Relaxed structures: P63/mmc Sm(0001) on Fm-3m TaN(100)

5 cells of Sm(0001) on 6 of TaN(100), with [1-100] along [011]; the film is strained by +2.5% and −1.3% in the plane and −0.3% along its normal. The learned potential PET-MAD placed the film on the substrate, for up to three pairs of terminations. DFT then relaxed up to 6 Å on each side of the interface, with the rest of the substrate held and the rest of the film rigid, and the same atoms of each slab alone.

The interface (N36Sm20Ta36), relaxed in r2SCAN+rVV10:
92
Lattice="-6.2063 0 0 -3.1032 -9.3095 0 0 0 35.84" pbc="T T F"
N -6.484 -6.307 6.685
N -3.381 -6.307 6.685
N -6.484 -3.204 6.685
N -3.381 -3.204 6.685
N -3.381 -0.101 6.685
N -0.277 -0.101 6.685
Ta -8.037 -7.862 7.046
Ta -4.934 -7.862 7.046
Ta -4.934 -4.759 7.046
Ta -1.831 -4.759 7.046
Ta -4.934 -1.655 7.046
Ta -1.831 -1.655 7.046
Ta -6.444 -6.285 8.972
Ta -3.341 -6.285 8.972
Ta -6.444 -3.182 8.972
Ta -3.341 -3.182 8.972
Ta -3.341 -0.079 8.972
Ta -0.238 -0.079 8.972
N -7.995 -7.833 9.223
N -4.892 -7.833 9.223
N -4.892 -4.73 9.223
N -1.789 -4.73 9.223
N -4.892 -1.627 9.223
N -1.789 -1.627 9.223
N -6.507 -6.299 11.226
N -3.404 -6.299 11.226
N -6.507 -3.196 11.226
N -3.404 -3.196 11.226
N -3.404 -0.093 11.226
N -0.301 -0.093 11.226
Ta -8.05 -7.848 11.438
Ta -4.947 -7.848 11.438
Ta -4.947 -4.745 11.438
Ta -1.844 -4.745 11.438
Ta -4.947 -1.641 11.438
Ta -1.844 -1.641 11.438
Ta -6.501 -9.303 13.437
Ta -6.234 -6.247 13.436
Ta -3.377 -6.19 13.421
Ta -3.124 -3.166 13.414
Ta -0.026 -0.049 13.424
Ta -6.503 -3.121 13.453
N -4.78 -7.894 13.635
N -4.787 -1.723 13.62
N -1.732 -1.445 13.643
N -7.935 -7.641 13.653
N -1.678 -4.807 13.698
N -4.832 -4.551 13.666
N -0.154 -0.181 15.637
N -6.408 -9.189 15.65
N -6.337 -6.304 15.696
N -3.321 -6.23 15.663
N -3.267 -3.151 15.655
N -6.364 -3.07 15.698
Ta -4.718 -1.545 15.83
Ta -4.736 -7.877 15.872
Ta -8.062 -7.816 15.852
Ta -4.805 -4.672 15.89
Ta -1.723 -4.722 15.88
Ta -1.839 -1.526 15.851
Ta -3.268 -9.288 17.86
Ta -6.484 -6.111 17.9
Ta -3.171 -6.127 17.907
Ta -6.505 -3.273 17.893
Ta -3.156 -3.263 17.89
N -4.816 -1.689 17.948
Ta -3.232 -0.09 17.864
N -4.825 -7.671 17.997
N -7.885 -7.796 18.058
N -1.673 -1.602 18.068
N -4.834 -4.68 18.19
N -1.723 -4.698 18.571
Sm -4.777 -2.294 20.343
Sm -4.778 -7.093 20.382
Sm -7.863 -8.131 20.501
Sm -1.654 -1.276 20.514
Sm -1.795 -4.708 20.872
Sm -5.772 -4.686 23.546
Sm -5.914 -8.427 23.637
Sm -5.918 -0.95 23.636
Sm -2.807 -6.576 23.713
Sm -2.815 -2.801 23.703
Sm -7.952 -8.405 26.524
Sm -4.849 -6.543 26.524
Sm -1.746 -4.681 26.524
Sm -4.849 -2.82 26.524
Sm -1.746 -0.958 26.524
Sm -3.873 -8.413 29.309
Sm -6.976 -6.551 29.309
Sm -3.873 -4.689 29.309
Sm -6.976 -2.827 29.309
Sm -3.873 -0.965 29.309

The strained slab of P63/mmc Sm(0001) alone (Sm20), relaxed in r2SCAN+rVV10:
20
Lattice="-6.2063 0 0 -3.1032 -9.3095 0 0 0 21.6" pbc="T T F"
Sm -7.978 -8.438 6.501
Sm -4.876 -6.576 6.503
Sm -1.772 -4.714 6.498
Sm -4.877 -2.853 6.502
Sm -1.773 -0.99 6.498
Sm -5.86 -8.441 9.285
Sm -2.757 -6.577 9.284
Sm -5.861 -4.716 9.285
Sm -2.758 -2.853 9.283
Sm -5.861 -0.992 9.284
Sm -7.969 -8.432 12.232
Sm -4.866 -6.57 12.232
Sm -1.763 -4.708 12.232
Sm -4.866 -2.846 12.232
Sm -1.763 -0.984 12.232
Sm -3.89 -8.439 15.017
Sm -6.993 -6.578 15.017
Sm -3.89 -4.716 15.017
Sm -6.993 -2.854 15.017
Sm -3.89 -0.992 15.017
